Relaxed surfaces of Cu3Ni2Bi (P4/nmm)

Miller indices refer to the conventional cell with roughly a = 3.6 Å, c = 13.5 Å. A slab's termination, or an adsorbate's site, needn't be the most stable one. Unless it was free, the lattice is the bulk crystal's, which may come from another functional.

A (001) slab (2 Bi, 6 Cu and 4 Ni atoms), relaxed in RPBE:
12
Lattice="3.5711 0 0 0 3.5711 0 0 0 25.693" pbc="T T F"
Bi 0.893 0.893 7.143
Ni 2.678 0.893 9.133
Ni 0.893 2.678 9.133
Cu 0.893 0.893 10.961
Cu 2.678 2.678 10.951
Cu 2.678 0.893 12.846
Cu 0.893 2.678 12.846
Cu 0.893 0.893 14.742
Cu 2.678 2.678 14.732
Ni 2.678 0.893 16.56
Ni 0.893 2.678 16.56
Bi 2.678 2.678 18.55

A (001) slab with H added as an adsorbate (8 Bi, 24 Cu, 1 H and 16 Ni atoms), relaxed in RPBE with the first 28 atoms held:
49
Lattice="7.1421 0 0 0 7.1421 0 0 0 25.693" pbc="T T F"
Bi 0.893 0.893 5.893
Bi 4.464 0.893 5.893
Bi 0.893 4.464 5.893
Bi 4.464 4.464 5.893
Ni 2.678 0.893 7.883
Ni 6.249 0.893 7.883
Ni 0.893 2.678 7.883
Ni 4.464 2.678 7.883
Ni 2.678 4.464 7.883
Ni 6.249 4.464 7.883
Ni 0.893 6.249 7.883
Ni 4.464 6.249 7.883
Cu 0.893 0.893 9.711
Cu 4.464 0.893 9.711
Cu 2.678 2.678 9.701
Cu 6.249 2.678 9.701
Cu 0.893 4.464 9.711
Cu 4.464 4.464 9.711
Cu 2.678 6.249 9.701
Cu 6.249 6.249 9.701
Cu 2.678 0.893 11.596
Cu 6.249 0.893 11.596
Cu 0.893 2.678 11.596
Cu 4.464 2.678 11.596
Cu 2.678 4.464 11.596
Cu 6.249 4.464 11.596
Cu 0.893 6.249 11.596
Cu 4.464 6.249 11.596
Cu 0.893 0.893 13.459
Cu 4.464 0.893 13.497
Cu 2.682 2.682 13.49
Cu 6.246 2.682 13.49
Cu 0.893 4.464 13.497
Cu 4.464 4.464 13.494
Cu 2.682 6.246 13.49
Cu 6.246 6.246 13.49
Ni 2.687 0.893 15.339
Ni 6.24 0.893 15.339
Ni 0.893 2.687 15.339
Ni 4.464 2.678 15.318
Ni 2.678 4.464 15.318
Ni 6.25 4.464 15.318
Ni 0.893 6.24 15.339
Ni 4.464 6.25 15.318
H 0.893 0.893 15.469
Bi 2.711 2.711 17.336
Bi 6.216 2.711 17.336
Bi 2.711 6.216 17.336
Bi 6.216 6.216 17.336

A (001) slab with S added as an adsorbate (8 Bi, 24 Cu, 16 Ni and 1 S atoms), relaxed in RPBE with the first 28 atoms held:
49
Lattice="7.1421 0 0 0 7.1421 0 0 0 25.693" pbc="T T F"
Bi 0.893 0.893 5.893
Bi 4.464 0.893 5.893
Bi 0.893 4.464 5.893
Bi 4.464 4.464 5.893
Ni 2.678 0.893 7.883
Ni 6.249 0.893 7.883
Ni 0.893 2.678 7.883
Ni 4.464 2.678 7.883
Ni 2.678 4.464 7.883
Ni 6.249 4.464 7.883
Ni 0.893 6.249 7.883
Ni 4.464 6.249 7.883
Cu 0.893 0.893 9.711
Cu 4.464 0.893 9.711
Cu 2.678 2.678 9.701
Cu 6.249 2.678 9.701
Cu 0.893 4.464 9.711
Cu 4.464 4.464 9.711
Cu 2.678 6.249 9.701
Cu 6.249 6.249 9.701
Cu 2.678 0.893 11.596
Cu 6.249 0.893 11.596
Cu 0.893 2.678 11.596
Cu 4.464 2.678 11.596
Cu 2.678 4.464 11.596
Cu 6.249 4.464 11.596
Cu 0.893 6.249 11.596
Cu 4.464 6.249 11.596
Cu 0.893 0.893 13.491
Cu 4.464 0.893 13.49
Cu 2.671 2.686 13.486
Cu 6.257 2.686 13.486
Cu 0.893 4.464 13.536
Cu 4.464 4.464 13.491
Cu 2.671 6.242 13.486
Cu 6.257 6.242 13.486
Ni 2.701 0.893 15.297
Ni 6.226 0.893 15.297
Ni 0.893 2.642 15.338
Ni 4.464 2.655 15.297
Ni 2.715 4.464 15.338
Ni 6.213 4.464 15.338
Ni 0.893 6.286 15.338
Ni 4.464 6.272 15.297
Bi 2.646 2.711 17.361
Bi 6.282 2.711 17.361
Bi 2.646 6.217 17.361
Bi 6.282 6.217 17.361
S 0.893 4.464 18.981

A (001) slab with S added as an adsorbate (8 Bi, 24 Cu, 16 Ni and 1 S atoms), relaxed in RPBE with the first 28 atoms held:
49
Lattice="7.1421 0 0 0 7.1421 0 0 0 25.693" pbc="T T F"
Bi 0.893 0.893 5.893
Bi 4.464 0.893 5.893
Bi 0.893 4.464 5.893
Bi 4.464 4.464 5.893
Ni 2.678 0.893 7.883
Ni 6.249 0.893 7.883
Ni 0.893 2.678 7.883
Ni 4.464 2.678 7.883
Ni 2.678 4.464 7.883
Ni 6.249 4.464 7.883
Ni 0.893 6.249 7.883
Ni 4.464 6.249 7.883
Cu 0.893 0.893 9.711
Cu 4.464 0.893 9.711
Cu 2.678 2.678 9.701
Cu 6.249 2.678 9.701
Cu 0.893 4.464 9.711
Cu 4.464 4.464 9.711
Cu 2.678 6.249 9.701
Cu 6.249 6.249 9.701
Cu 2.678 0.893 11.596
Cu 6.249 0.893 11.596
Cu 0.893 2.678 11.596
Cu 4.464 2.678 11.596
Cu 2.678 4.464 11.596
Cu 6.249 4.464 11.596
Cu 0.893 6.249 11.596
Cu 4.464 6.249 11.596
Cu 0.893 0.893 13.502
Cu 4.463 0.893 13.502
Cu 2.678 2.678 13.478
Cu 6.249 2.678 13.485
Cu 0.893 4.463 13.502
Cu 4.463 4.463 13.502
Cu 2.678 6.249 13.485
Cu 6.249 6.249 13.48
Ni 2.678 0.887 15.317
Ni 6.249 0.886 15.317
Ni 0.887 2.678 15.317
Ni 4.469 2.678 15.317
Ni 2.678 4.469 15.317
Ni 6.249 4.47 15.317
Ni 0.886 6.249 15.317
Ni 4.47 6.249 15.317
Bi 2.678 2.678 17.293
Bi 6.249 2.678 17.308
Bi 2.678 6.249 17.308
Bi 6.249 6.249 17.317
S 2.678 2.678 19.706
